Relaxed point defects in AgScO2 (R-3m)

Each is one defect in a periodic cell, named by the atoms that it adds and removes. Nearby atoms may have rearranged, and its site needn't be the most stable one. Unless it was free, the lattice is the bulk crystal's, which may come from another functional.

One O vacancy (Ag16O31Sc16, charge +2), loosely relaxed in r2SCAN:
63
Lattice="6.4074 -3.6993 -6.2013 0 7.3986 -6.2013 6.4074 3.6993 6.2013" pbc="T T T"
Ag 6.415 3.725 -12.325
O 6.408 1.922 -8.33
O 4.866 4.59 -8.33
O 7.952 4.592 -8.328
Ag 4.858 -0.974 -6.206
Ag 7.956 -0.975 -6.205
Ag 6.407 1.886 -6.233
Ag 4.832 4.607 -6.232
Ag 7.983 4.607 -6.231
Ag 1.578 4.695 -6.206
Ag 11.236 4.696 -6.205
Ag 3.135 7.383 -6.205
Ag 9.681 7.384 -6.204
O 6.408 1.85 -4.161
O 4.804 4.627 -4.16
O 8.011 4.626 -4.16
O 4.864 -0.949 -4.13
O 7.953 -0.948 -4.129
O 3.191 1.843 -4.139
O 9.625 1.843 -4.139
O 1.608 4.689 -4.129
O 11.207 4.688 -4.128
O 3.154 7.365 -4.132
O 6.408 7.416 -4.139
O 9.662 7.363 -4.129
Sc 4.786 0.955 -3.14
Sc 8.029 0.956 -3.14
Sc 3.219 3.668 -3.14
Sc 6.407 3.7 -3.114
Sc 9.594 3.667 -3.139
Sc 4.841 6.477 -3.14
Sc 7.972 6.477 -3.139
Sc 6.408 -1.67 -2.917
Sc 1.756 6.388 -2.919
Sc 11.06 6.387 -2.92
O 3.211 -0.015 -2.078
O 9.601 -0.015 -2.078
O 1.592 2.789 -2.08
O 4.799 2.771 -2.093
O 8.012 2.771 -2.092
O 11.22 2.789 -2.081
O 6.405 5.553 -2.093
O 4.788 8.323 -2.08
O 8.025 8.323 -2.081
O 6.407 0.091 -2.038
O 3.279 5.505 -2.04
O 9.536 5.505 -2.041
Ag 6.408 0.053 0.015
Ag 4.797 2.775 -0.019
Ag 8.018 2.775 -0.018
Ag 3.25 5.521 0.014
Ag 9.565 5.521 0.014
Ag 6.406 5.558 -0.02
O 4.791 2.768 2.052
O 8.026 2.767 2.053
O 6.408 5.57 2.051
Sc 3.205 1.851 3.061
Sc 6.407 1.868 3.101
Sc 9.612 1.851 3.063
Sc 4.821 4.616 3.099
Sc 7.993 4.616 3.1
Sc 6.408 7.401 3.062
O 6.406 3.699 4.118

One O vacancy (Ag16O31Sc16, charge +1, atomic moments summing to 0.6 μB), relaxed in r2SCAN:
63
Lattice="6.4074 -3.6993 -6.2013 0 7.3986 -6.2013 6.4074 3.6993 6.2013" pbc="T T T"
Ag 6.408 3.703 -12.155
O 6.407 1.92 -8.349
O 4.864 4.59 -8.348
O 7.953 4.592 -8.346
Ag 4.849 -0.965 -6.206
Ag 7.966 -0.967 -6.205
Ag 6.407 1.884 -6.247
Ag 4.834 4.607 -6.246
Ag 7.982 4.608 -6.245
Ag 1.583 4.681 -6.206
Ag 11.231 4.681 -6.205
Ag 3.141 7.386 -6.207
Ag 9.673 7.385 -6.207
O 6.408 1.851 -4.164
O 4.806 4.626 -4.164
O 8.011 4.626 -4.164
O 4.827 -0.917 -4.132
O 7.99 -0.917 -4.131
O 3.185 1.841 -4.138
O 9.631 1.84 -4.138
O 1.617 4.641 -4.133
O 11.199 4.64 -4.132
O 3.199 7.382 -4.134
O 6.408 7.423 -4.137
O 9.617 7.381 -4.134
Sc 1.581 0.914 -3.059
Sc 4.785 0.953 -3.133
Sc 8.03 0.953 -3.133
Sc 3.216 3.67 -3.133
Sc 6.408 3.7 -3.123
Sc 9.597 3.669 -3.132
Sc 4.838 6.48 -3.133
Sc 7.976 6.479 -3.132
Sc 6.408 -1.717 -3.021
Sc 1.716 6.41 -3.025
Sc 11.098 6.409 -3.024
O 3.216 -0.013 -2.076
O 6.407 0.041 -2.065
O 9.598 -0.013 -2.076
O 1.596 2.792 -2.075
O 4.807 2.777 -2.084
O 8.006 2.776 -2.083
O 11.217 2.792 -2.076
O 3.237 5.53 -2.067
O 6.406 5.547 -2.084
O 9.576 5.529 -2.066
O 4.787 8.32 -2.075
O 8.026 8.319 -2.076
Ag 6.408 0.034 0.003
Ag 4.807 2.779 -0.005
Ag 8.007 2.779 -0.004
Ag 3.229 5.535 0.002
Ag 9.585 5.535 0.002
Ag 6.407 5.551 -0.005
O 4.809 2.778 2.07
O 8.009 2.778 2.072
O 6.408 5.551 2.071
Sc 3.21 1.854 3.064
Sc 6.407 1.875 3.143
Sc 9.607 1.853 3.065
Sc 4.827 4.613 3.142
Sc 6.407 7.396 3.066
O 6.407 3.7 4.185

One Ag vacancy (Ag15O32Sc16, charge -1), loosely relaxed in r2SCAN:
63
Lattice="6.4074 -3.6993 -6.2013 0 7.3986 -6.2013 6.4074 3.6993 6.2013" pbc="T T T"
O 6.411 3.701 -10.3
Sc 4.836 2.792 -9.356
Sc 6.41 5.516 -9.356
O 6.409 1.839 -8.278
O 4.798 4.629 -8.279
O 8.019 4.628 -8.278
Ag 4.79 -0.895 -6.204
Ag 3.206 1.849 -6.203
Ag 6.41 1.843 -6.21
Ag 1.622 4.595 -6.205
Ag 4.803 4.628 -6.211
Ag 8.017 4.628 -6.21
O 4.802 -0.919 -4.14
O 8.02 -0.918 -4.14
O 3.206 1.85 -4.129
O 6.41 1.853 -4.138
O 9.615 1.85 -4.129
O 1.605 4.617 -4.141
O 4.811 4.623 -4.139
O 8.01 4.623 -4.138
O 11.215 4.618 -4.141
O 3.215 7.404 -4.142
O 6.411 7.401 -4.131
O 9.607 7.403 -4.143
Sc 1.576 6.491 -3.154
Sc 4.806 0.919 -3.103
Sc 8.013 0.919 -3.103
Sc 0.002 3.699 -3.105
Sc 3.2 3.7 -3.105
Sc 6.41 3.699 -3.105
Sc 9.62 3.701 -3.105
Sc 4.804 6.478 -3.106
Sc 8.016 6.479 -3.105
O 3.213 -0.004 -2.067
O 6.409 0 -2.074
O 9.604 -0.005 -2.067
O 1.605 2.782 -2.067
O 4.809 2.775 -2.071
O 8.009 2.775 -2.071
O 11.213 2.782 -2.067
O 3.206 5.548 -2.075
O 6.409 5.546 -2.072
O 9.612 5.548 -2.075
O 4.799 8.316 -2.069
O 8.017 8.317 -2.068
Ag 3.241 0 -0.003
Ag 6.411 0.001 -0.002
Ag 9.579 0 -0.004
Ag 1.622 2.804 -0.003
Ag 4.802 2.77 0.002
Ag 8.017 2.771 0.002
Ag 3.207 5.548 -0.002
Ag 6.41 5.556 0.001
Ag 4.79 8.293 -0.004
O 4.799 2.771 2.07
O 8.021 2.771 2.07
O 6.411 5.56 2.069
Sc 3.206 1.849 3.097
Sc 9.613 1.85 3.096
Sc 6.409 1.886 3.149
Sc 4.839 4.606 3.15
Sc 7.979 4.606 3.151
O 6.408 3.698 4.099

One Sc vacancy (Ag16O32Sc15, charge -3), relaxed in r2SCAN:
63
Lattice="6.4074 -3.6993 -6.2013 0 7.3986 -6.2013 6.4074 3.6993 6.2013" pbc="T T T"
O 6.409 3.698 -10.344
O 6.407 1.87 -8.292
O 4.823 4.612 -8.294
O 7.989 4.611 -8.294
Ag 3.203 1.849 -6.202
Ag 6.406 1.813 -6.233
Ag 4.778 4.638 -6.234
Ag 8.036 4.639 -6.234
Ag 0 7.397 -6.2
Ag 3.212 7.397 -6.201
Ag 9.602 7.398 -6.201
O 6.407 1.608 -4.227
O 4.597 4.744 -4.231
O 8.219 4.745 -4.232
O 4.79 -0.942 -4.132
O 8.025 -0.943 -4.133
O 3.187 1.841 -4.144
O 9.628 1.841 -4.143
O 1.579 4.618 -4.132
O 11.237 4.619 -4.133
O 3.196 7.422 -4.131
O 6.408 7.418 -4.144
O 9.62 7.422 -4.131
Sc 6.407 -1.827 -3.131
Sc 1.62 0.934 -3.072
Sc 11.194 0.934 -3.073
Sc 4.849 1.005 -3.1
Sc 7.964 1.003 -3.1
Sc 3.297 3.698 -3.102
Sc 9.517 3.7 -3.102
Sc 4.851 6.392 -3.102
Sc 7.963 6.391 -3.102
Sc 1.622 6.461 -3.129
Sc 11.194 6.461 -3.129
Sc 6.407 9.226 -3.072
O 3.194 -0.025 -2.069
O 6.405 -0.019 -2.058
O 9.618 -0.025 -2.07
O 1.577 2.777 -2.071
O 11.235 2.778 -2.071
O 3.188 5.555 -2.057
O 9.626 5.557 -2.058
O 4.788 8.34 -2.072
O 8.024 8.339 -2.071
O 4.595 2.652 -1.971
O 8.217 2.652 -1.974
O 6.406 5.789 -1.974
Ag 6.407 -0.001 0
Ag 1.606 2.782 -0.002
Ag 4.779 2.758 0.031
Ag 8.036 2.759 0.03
Ag 11.208 2.782 -0.001
Ag 3.203 5.548 0.001
Ag 6.408 5.583 0.029
Ag 4.8 8.313 -0.002
Ag 8.014 8.314 -0.001
O 4.825 2.786 2.09
O 7.99 2.786 2.089
O 6.408 5.527 2.09
Sc 3.204 1.85 3.099
Sc 9.61 1.85 3.099
Sc 6.407 7.398 3.1
O 6.406 3.698 4.145

One interstitial O atom (Ag16O33Sc16, charge -1, atomic moments summing to 0.9 μB), loosely relaxed in r2SCAN:
65
Lattice="6.4074 -3.6993 -6.2013 0 7.3986 -6.2013 6.4074 3.6993 6.2013" pbc="T T T"
Ag 6.427 3.707 -12.345
O 6.412 3.701 -10.289
Sc 8.019 2.777 -9.235
Sc 6.398 5.543 -9.209
O 6.378 1.835 -8.256
O 4.774 4.592 -8.251
O 8.052 4.651 -8.319
Ag 9.611 7.33 -6.257
Ag 7.693 -0.832 -6.195
Ag 6.384 1.848 -6.188
Ag 1.628 4.621 -6.175
Ag 4.778 4.621 -6.175
Ag 8.053 4.645 -6.245
Ag 11.168 4.645 -6.246
Ag 3.202 7.168 -6.222
Ag 9.611 1.835 -6.147
Ag 6.388 7.405 -6.144
O 8.016 4.622 -4.161
O 11.207 4.622 -4.161
O 9.611 7.382 -4.169
O 4.806 -0.933 -4.118
O 7.805 -0.839 -4.093
O 6.412 1.847 -4.121
O 9.612 1.832 -4.091
O 3.204 1.859 -4.13
O 1.608 4.622 -4.102
O 4.8 4.622 -4.102
O 3.203 7.224 -4.092
O 6.403 7.401 -4.088
Sc 1.61 0.924 -3.087
Sc 4.796 0.925 -3.087
Sc 3.204 3.687 -3.053
Sc 6.404 3.696 -3.12
Sc 9.61 3.689 -3.12
Sc 8.009 6.468 -3.117
Sc 11.211 6.468 -3.117
Sc 8 0.918 -3.032
Sc 11.222 0.918 -3.032
Sc 4.795 6.478 -3.034
Sc 6.414 9.244 -3.007
O 9.611 -0.067 -2.139
O 3.203 -0.032 -2.115
O 1.565 2.777 -2.079
O 4.841 2.778 -2.079
O 8.016 2.794 -2.053
O 11.203 2.795 -2.053
O 6.433 5.534 -2.055
O 9.609 5.537 -2.082
O 8.036 8.292 -2.05
O 4.758 8.352 -2.119
O 6.365 0.021 -1.999
O 3.203 5.506 -2
Ag 8.035 2.787 0.015
Ag 11.185 2.788 0.016
Ag 5.121 2.868 0.006
Ag 6.429 5.547 0.013
Ag 9.61 5.554 -0.005
O 3.204 2.051 0.551
O 8.008 2.767 2.083
O 5.008 2.862 2.109
O 6.403 5.547 2.08
Sc 3.202 1.867 2.672
Sc 9.61 1.842 3.082
Sc 6.41 7.395 3.081
O 6.448 3.721 4.203

One interstitial Ag atom (Ag17O32Sc16, charge +1), loosely relaxed in r2SCAN:
65
Lattice="6.4074 -3.6993 -6.2013 0 7.3986 -6.2013 6.4074 3.6993 6.2013" pbc="T T T"
O 6.382 3.682 -10.319
Sc 6.409 -0.011 -9.288
Sc 4.796 2.766 -9.265
Sc 3.2 5.548 -9.293
Sc 8.01 2.753 -9.239
Sc 6.389 5.559 -9.228
Sc 9.631 5.559 -9.232
O 8.01 4.622 -8.255
O 6.403 1.85 -8.232
O 4.804 4.615 -8.232
Ag 4.828 -0.945 -6.177
Ag 8.017 -0.221 -6.23
Ag 3.183 1.834 -6.158
Ag 6.315 1.969 -6.166
Ag 4.849 4.511 -6.165
Ag 1.603 4.64 -6.178
Ag 8.009 4.629 -6.168
Ag 3.732 7.071 -6.219
Ag 12.272 7.055 -6.222
Ag 6.522 7.415 -6.164
Ag 9.489 7.419 -6.164
O 4.829 -0.938 -4.109
O 8.011 -0.89 -4.111
O 3.193 1.838 -4.09
O 6.41 1.862 -4.102
O 9.613 1.861 -4.103
O 1.604 4.645 -4.108
O 4.817 4.617 -4.101
O 8.012 4.623 -4.093
O 11.206 4.616 -4.101
O 3.232 7.382 -4.12
O 6.419 7.391 -4.101
O 9.603 7.39 -4.102
Sc 4.804 0.926 -3.089
Sc 8.01 0.935 -3.06
Sc 11.219 0.925 -3.089
Sc 3.205 3.689 -3.088
Sc 4.817 6.466 -3.065
Sc 6.414 9.248 -3.092
Sc 1.604 0.922 -3.006
Sc 6.413 3.7 -3.047
Sc 9.609 3.699 -3.047
Sc 8.01 6.468 -3.049
O 3.235 -0.023 -2.042
O 6.411 0.002 -2.028
O 9.608 0.002 -2.029
O 1.603 2.802 -2.044
O 4.799 2.766 -2.043
O 8.01 2.769 -2.025
O 11.222 2.765 -2.042
O 3.209 5.549 -2.031
O 6.405 5.548 -2.025
O 9.614 5.547 -2.026
O 4.807 8.315 -2.031
O 8.009 8.329 -2.044
Ag 4.787 2.755 0.023
Ag 8.01 2.799 0.044
Ag 6.43 5.533 0.044
Ag 3.298 5.669 0.035
Ag 4.76 8.202 0.036
Ag 1.584 0.984 0.59
O 4.786 2.76 2.091
O 8.012 2.79 2.111
O 6.424 5.537 2.112
O 6.38 3.677 4.157

One interstitial Sc atom (Ag16O32Sc17, charge +3), relaxed in r2SCAN:
65
Lattice="6.4074 -3.6993 -6.2013 0 7.3986 -6.2013 6.4074 3.6993 6.2013" pbc="T T T"
O 6.557 3.785 -10.4
Sc 8.009 2.698 -9.059
Sc 6.343 5.585 -9.058
Sc 9.676 5.586 -9.061
O 6.359 1.856 -8.233
O 4.786 4.578 -8.234
O 8.009 4.623 -8.191
Ag 8.011 -0.232 -6.269
Ag 3.813 7.059 -6.271
Ag 12.21 7.062 -6.27
Ag 4.833 -0.947 -6.163
Ag 6.287 1.952 -6.165
Ag 4.824 4.473 -6.166
Ag 1.604 4.659 -6.162
Ag 8.01 4.631 -6.117
O 8.008 -1.098 -4.198
O 3.055 7.482 -4.199
O 4.859 -0.956 -4.081
O 3.2 1.846 -4.121
O 6.412 1.853 -4.116
O 9.608 1.853 -4.116
O 4.809 4.625 -4.116
O 8.011 4.625 -4.064
O 11.212 4.626 -4.116
O 1.603 4.685 -4.08
O 6.409 7.397 -4.118
O 9.612 7.396 -4.117
Sc 1.603 0.923 -3.079
Sc 4.792 0.938 -3.11
Sc 8.01 0.969 -3.095
Sc 3.21 3.678 -3.108
Sc 4.849 6.449 -3.095
Sc 11.171 6.448 -3.093
Sc 6.406 3.699 -3.046
Sc 9.614 3.698 -3.047
Sc 8.009 6.476 -3.049
O 3.207 -0.003 -2.051
O 8.009 2.748 -2.052
O 1.602 2.776 -2.053
O 9.63 5.56 -2.05
O 6.437 0.037 -2.031
O 9.581 0.036 -2.031
O 4.794 2.764 -2.038
O 11.226 2.763 -2.038
O 3.252 5.556 -2.032
O 6.387 5.56 -2.049
O 4.824 8.277 -2.034
O 8.009 8.338 -2.037
Ag 6.556 0.056 0.035
Ag 9.465 0.056 0.035
Ag 4.78 2.751 0.038
Ag 8.01 2.793 0.013
Ag 6.424 5.54 0.016
Ag 9.596 5.54 0.015
Ag 3.326 5.653 0.035
Ag 4.79 8.175 0.034
Sc 1.603 0.927 0.927
O 4.754 2.743 2.119
O 8.011 2.782 2.077
O 6.415 5.545 2.08
Sc 6.429 1.855 3.091
Sc 9.591 1.855 3.091
Sc 4.82 4.637 3.09
Sc 6.403 7.378 3.092
O 6.403 3.695 4.148

O in place of one Ag atom (Ag15O33Sc16, charge +1, atomic moments summing to 1.8 μB), loosely relaxed in r2SCAN:
64
Lattice="6.4074 -3.6993 -6.2013 0 7.3986 -6.2013 6.4074 3.6993 6.2013" pbc="T T T"
O 6.472 3.758 -10.489
O 6.398 1.903 -8.326
O 4.834 4.594 -8.304
O 7.975 4.602 -8.29
Ag 7.962 -0.961 -6.201
Ag 6.399 1.868 -6.236
Ag 1.637 4.596 -6.212
Ag 4.805 4.612 -6.223
Ag 8.003 4.612 -6.216
Ag 11.177 4.591 -6.217
Ag 3.187 7.378 -6.211
Ag 9.578 7.385 -6.22
O 6.702 -3.342 -5.608
O 6.404 1.85 -4.159
O 4.801 4.619 -4.151
O 9.619 7.381 -4.154
O 4.824 -0.927 -4.136
O 7.977 -0.933 -4.134
O 3.184 1.84 -4.141
O 9.62 1.841 -4.144
O 1.614 4.638 -4.138
O 8.006 4.619 -4.149
O 11.204 4.64 -4.147
O 3.192 7.379 -4.147
O 6.407 7.409 -4.145
Sc 4.781 0.941 -3.137
Sc 8.023 0.935 -3.139
Sc 3.202 3.671 -3.124
Sc 6.401 3.694 -3.112
Sc 9.608 3.674 -3.13
Sc 11.134 6.435 -3.072
Sc 4.828 6.479 -3.132
Sc 7.986 6.48 -3.13
Sc 6.402 -1.76 -3.009
Sc 1.679 6.426 -3.042
O 3.212 -0.018 -2.072
O 6.397 0.036 -2.057
O 9.587 -0.014 -2.079
O 1.59 2.784 -2.065
O 4.799 2.768 -2.077
O 8.009 2.768 -2.079
O 11.211 2.792 -2.068
O 3.226 5.531 -2.065
O 6.408 5.545 -2.084
O 9.602 5.542 -2.081
O 4.779 8.309 -2.081
O 8.024 8.309 -2.079
Ag 6.386 0.024 0.004
Ag 4.783 2.759 -0.006
Ag 8.018 2.756 -0.01
Ag 11.203 2.771 -0.004
Ag 3.218 5.523 0.001
Ag 9.6 5.535 -0.005
Ag 6.411 5.565 -0.011
O 4.783 2.761 2.058
O 8.028 2.761 2.052
O 6.403 5.574 2.053
Sc 9.608 1.844 3.066
Sc 3.201 1.85 3.07
Sc 7.956 4.601 3.147
Sc 6.407 7.399 3.069
Sc 6.404 1.89 3.156
Sc 4.844 4.6 3.151
O 6.401 3.691 4.081

O in place of one Ag atom (Ag15O33Sc16, charge -1), loosely relaxed in r2SCAN:
64
Lattice="6.4074 -3.6993 -6.2013 0 7.3986 -6.2013 6.4074 3.6993 6.2013" pbc="T T T"
O 6.406 3.741 -10.288
Sc 4.848 2.82 -9.358
Sc 7.963 2.817 -9.359
Sc 6.404 5.536 -9.317
O 6.403 1.826 -8.295
O 4.798 4.654 -8.268
O 8.01 4.652 -8.272
Ag 4.82 -0.866 -6.223
Ag 7.989 -0.866 -6.22
Ag 6.404 1.838 -6.212
Ag 3.217 1.851 -6.197
Ag 9.592 1.851 -6.195
Ag 1.946 4.649 -6.215
Ag 4.82 4.645 -6.21
Ag 7.985 4.646 -6.214
Ag 10.86 4.647 -6.209
O 4.84 -0.869 -4.155
O 7.973 -0.868 -4.151
O 1.652 4.636 -4.162
O 11.158 4.635 -4.156
O 3.187 7.404 -4.184
O 9.624 7.405 -4.185
O 3.211 1.87 -4.124
O 6.404 1.885 -4.127
O 9.6 1.869 -4.122
O 4.806 4.635 -4.147
O 8.004 4.636 -4.149
O 6.403 7.497 -3.999
Sc 4.809 0.949 -3.075
Sc 7.998 0.952 -3.073
Sc 3.194 3.706 -3.066
Sc 6.406 3.723 -3.08
Sc 9.611 3.706 -3.066
Sc 4.78 6.494 -3.124
Sc 8.027 6.495 -3.128
Sc 6.405 9.251 -2.585
O 3.216 0.012 -2.09
O 9.59 0.011 -2.092
O 1.583 2.809 -2.084
O 11.225 2.808 -2.087
O 3.19 5.563 -2.067
O 6.404 5.572 -2.093
O 9.617 5.565 -2.071
O 8.248 8.294 -2.051
O 6.403 0.028 -2.013
O 4.812 2.802 -2.033
O 7.996 2.801 -2.029
O 4.562 8.292 -2.047
O 6.403 8.628 -0.457
Ag 3.249 0.033 -0.036
Ag 9.557 0.034 -0.038
Ag 6.404 5.533 -0.022
Ag 6.403 0.103 0.093
Ag 4.842 2.781 0.061
Ag 7.966 2.781 0.064
O 6.405 5.57 2.043
O 4.839 2.758 2.139
O 7.975 2.76 2.142
Sc 3.18 1.888 2.992
Sc 9.634 1.888 2.99
Sc 6.406 7.411 3.025
Sc 4.851 4.602 3.136
Sc 7.959 4.606 3.138
O 6.405 3.798 4.171

O in place of one Ag atom (Ag15O33Sc16, charge -3), relaxed in r2SCAN:
64
Lattice="6.4074 -3.6993 -6.2013 0 7.3986 -6.2013 6.4074 3.6993 6.2013" pbc="T T T"
O 6.405 3.729 -10.27
Sc 4.843 2.802 -9.359
Sc 7.966 2.801 -9.358
Sc 6.405 0.016 -9.27
Sc 6.404 5.514 -9.322
O 4.796 4.647 -8.283
O 8.011 4.646 -8.283
O 6.403 1.857 -8.239
Ag 3.157 7.358 -6.261
Ag 9.648 7.358 -6.261
Ag 4.801 -0.899 -6.206
Ag 8.007 -0.899 -6.205
Ag 3.211 1.893 -6.208
Ag 6.404 1.855 -6.176
Ag 9.598 1.894 -6.208
Ag 1.835 4.531 -6.154
Ag 10.972 4.527 -6.152
Ag 4.785 4.619 -6.213
Ag 8.024 4.62 -6.213
O 3.154 7.377 -4.213
O 9.655 7.378 -4.212
O 4.836 -0.884 -4.147
O 7.976 -0.885 -4.146
O 3.244 1.877 -4.13
O 6.405 1.865 -4.105
O 9.567 1.875 -4.13
O 1.617 4.609 -4.052
O 4.817 4.602 -4.133
O 7.994 4.602 -4.134
O 11.193 4.61 -4.051
O 6.404 7.43 -4.076
Sc 4.795 6.507 -3.163
Sc 8.013 6.507 -3.163
Sc 4.8 0.929 -3.069
Sc 8.009 0.929 -3.069
Sc 3.196 3.717 -3.073
Sc 6.405 3.716 -3.069
Sc 9.612 3.717 -3.075
Sc 6.403 9.315 -2.407
O 3.201 0.002 -2.108
O 9.606 -0.001 -2.109
O 1.614 2.783 -2.057
O 11.193 2.782 -2.058
O 3.203 5.56 -2.078
O 6.403 5.567 -2.101
O 9.604 5.56 -2.079
O 4.575 8.215 -2.105
O 8.233 8.218 -2.108
O 6.404 0.012 -2.027
O 4.816 2.779 -2.021
O 7.992 2.778 -2.023
O 6.402 9.322 -0.503
Ag 6.404 5.651 -0.047
Ag 6.404 0.054 0.059
Ag 4.837 2.756 0.062
Ag 7.974 2.758 0.058
O 6.405 5.649 2.004
O 4.807 2.777 2.121
O 8.009 2.781 2.115
Sc 3.208 1.847 3.02
Sc 9.602 1.85 3.019
Sc 4.84 4.626 3.063
Sc 7.97 4.626 3.063
O 6.405 3.961 4.064

O in place of one Ag atom (Ag15O33Sc16, charge -2, atomic moments summing to 0.9 μB), loosely relaxed in r2SCAN:
64
Lattice="6.4074 -3.6993 -6.2013 0 7.3986 -6.2013 6.4074 3.6993 6.2013" pbc="T T T"
O 6.406 3.731 -10.287
Sc 4.847 2.81 -9.357
Sc 7.963 2.808 -9.356
Sc 6.405 5.525 -9.322
O 6.403 1.844 -8.265
O 4.802 4.652 -8.28
O 8.006 4.651 -8.281
Ag 4.813 -0.876 -6.213
Ag 7.997 -0.876 -6.212
Ag 3.22 1.862 -6.198
Ag 6.405 1.851 -6.194
Ag 9.589 1.862 -6.197
Ag 1.96 4.591 -6.182
Ag 4.841 4.638 -6.211
Ag 7.968 4.639 -6.212
Ag 10.848 4.589 -6.181
O 4.841 -0.871 -4.152
O 7.971 -0.871 -4.151
O 3.171 7.388 -4.2
O 9.639 7.389 -4.2
O 3.221 1.875 -4.125
O 6.405 1.881 -4.115
O 9.589 1.875 -4.124
O 1.634 4.625 -4.102
O 4.812 4.626 -4.134
O 7.999 4.626 -4.135
O 11.175 4.625 -4.101
O 6.403 7.482 -4.025
Sc 4.806 0.944 -3.07
Sc 8.003 0.945 -3.071
Sc 3.191 3.714 -3.066
Sc 6.405 3.728 -3.073
Sc 9.616 3.714 -3.067
Sc 4.783 6.506 -3.13
Sc 8.023 6.507 -3.132
Sc 6.404 9.253 -2.563
O 3.211 0.008 -2.097
O 9.595 0.006 -2.098
O 1.593 2.792 -2.068
O 11.213 2.791 -2.069
O 3.198 5.565 -2.065
O 6.403 5.576 -2.087
O 9.609 5.566 -2.067
O 4.557 8.265 -2.085
O 8.251 8.267 -2.087
O 6.404 0.025 -2.017
O 4.813 2.795 -2.027
O 7.995 2.794 -2.027
O 6.404 8.874 -0.537
Ag 3.227 -0.003 -0.047
Ag 9.581 -0.003 -0.048
Ag 6.405 5.601 -0.023
Ag 6.404 0.088 0.083
Ag 4.838 2.777 0.058
Ag 7.972 2.777 0.057
O 6.405 5.601 2.037
O 4.821 2.771 2.122
O 7.992 2.773 2.122
Sc 3.191 1.869 2.998
Sc 9.62 1.87 2.998
Sc 4.846 4.608 3.113
Sc 7.962 4.608 3.115
Sc 6.404 7.418 3.07
O 6.403 3.84 4.129

O in place of one Sc atom (Ag16O33Sc15, charge +1, atomic moments summing to 1.9 μB), loosely relaxed in r2SCAN:
64
Lattice="6.4074 -3.6993 -6.2013 0 7.3986 -6.2013 6.4074 3.6993 6.2013" pbc="T T T"
O 6.405 3.73 -10.385
O 6.403 1.9 -8.368
O 4.823 4.622 -8.288
O 7.991 4.622 -8.288
Ag 6.422 1.974 -6.356
Ag 4.808 -0.904 -6.206
Ag 3.222 1.851 -6.208
Ag 9.603 1.851 -6.207
Ag 11.203 4.622 -6.212
Ag 4.698 4.677 -6.246
Ag 8.092 4.681 -6.25
Ag 6.411 7.392 -6.194
Ag 9.572 7.396 -6.193
O 6.416 1.521 -4.381
O 4.62 4.742 -4.256
O 8.202 4.733 -4.263
O 1.589 4.622 -4.162
O 11.226 4.622 -4.158
O 4.787 -0.899 -4.138
O 8.027 -0.899 -4.138
O 3.232 1.839 -4.146
O 9.585 1.841 -4.141
O 3.207 7.435 -4.148
O 6.406 7.42 -4.141
O 9.6 7.434 -4.144
O 6.409 2.543 -3.417
Sc 6.405 -1.829 -3.153
Sc 1.618 6.484 -3.164
Sc 11.19 6.485 -3.164
Sc 1.605 0.952 -3.086
Sc 11.212 0.952 -3.084
Sc 0.002 3.714 -3.115
Sc 3.25 3.728 -3.146
Sc 9.569 3.725 -3.142
Sc 4.839 6.418 -3.098
Sc 7.963 6.411 -3.104
Sc 6.406 9.238 -3.065
Sc 9.605 9.243 -3.09
Sc 4.779 0.951 -2.995
Sc 8.036 0.952 -2.994
O 6.407 -0.01 -2.059
O 1.58 2.792 -2.068
O 11.234 2.798 -2.068
O 3.176 5.561 -2.065
O 9.626 5.559 -2.064
O 4.789 8.334 -2.062
O 8.02 8.328 -2.061
O 3.194 -0.011 -2.046
O 9.623 -0.013 -2.05
O 6.402 5.725 -1.974
O 4.513 2.664 -1.884
O 8.303 2.662 -1.868
Ag 3.246 0.004 0.008
Ag 12.806 0.01 -0.019
Ag 1.615 2.789 -0.006
Ag 6.396 5.668 0.013
Ag 8.006 8.312 -0.013
Ag 8.187 2.745 0.092
Ag 4.675 2.763 0.082
O 4.824 2.799 2.104
O 7.997 2.795 2.104
O 6.41 5.549 2.057
Sc 3.211 1.848 3.1
O 6.41 3.719 4.144

O in place of one Sc atom (Ag16O33Sc15, charge -1), loosely relaxed in r2SCAN:
64
Lattice="6.4074 -3.6993 -6.2013 0 7.3986 -6.2013 6.4074 3.6993 6.2013" pbc="T T T"
O 6.435 3.714 -10.356
Sc 6.418 -0.002 -9.273
Sc 4.849 2.798 -9.315
Sc 3.209 5.557 -9.271
Sc 9.616 5.55 -9.262
O 6.427 1.875 -8.286
O 4.839 4.626 -8.285
O 7.991 4.612 -8.338
Ag 8.063 4.655 -6.311
Ag 7.999 -0.928 -6.209
Ag 6.388 1.835 -6.229
Ag 9.601 1.864 -6.203
Ag 4.788 4.609 -6.23
Ag 3.196 7.392 -6.209
Ag 6.415 7.379 -6.201
O 8.321 4.803 -4.339
O 6.367 1.627 -4.224
O 3.154 1.821 -4.171
O 4.591 4.697 -4.225
O 11.286 4.65 -4.159
O 9.67 7.447 -4.159
O 4.778 -0.946 -4.129
O 8.033 -0.915 -4.136
O 9.579 1.871 -4.116
O 1.57 4.609 -4.128
O 3.224 7.413 -4.137
O 6.412 7.358 -4.115
Sc 9.636 3.785 -3.255
Sc 8.097 6.45 -3.252
Sc 7.918 0.944 -3.221
Sc 4.777 6.385 -3.225
Sc 6.397 -1.826 -3.136
Sc 1.596 0.921 -3.084
Sc 11.181 0.936 -3.062
Sc 4.801 0.985 -3.097
Sc 3.253 3.663 -3.095
Sc 1.618 6.452 -3.135
Sc 6.402 9.213 -3.061
O 6.65 3.829 -2.438
O 3.157 -0.042 -2.07
O 6.421 0.014 -2.067
O 9.555 0.033 -2.077
O 1.542 2.753 -2.069
O 11.156 2.801 -2.073
O 3.225 5.552 -2.069
O 9.658 5.574 -2.115
O 4.808 8.256 -2.077
O 8.005 8.258 -2.073
O 7.892 3.12 -2.044
O 6.654 5.256 -2.043
O 4.448 2.567 -1.915
Ag 0.007 0 -0.006
Ag 9.604 0.047 -0.02
Ag 7.961 2.843 0.039
Ag 11.173 2.803 0.003
Ag 6.441 5.458 0.037
Ag 9.62 5.555 -0.039
Ag 4.844 8.293 -0.02
Ag 8.017 8.274 0.002
Ag 4.698 2.709 0.068
O 7.984 2.739 2.095
O 4.807 2.774 2.12
O 6.365 5.542 2.093
O 6.382 3.683 4.141
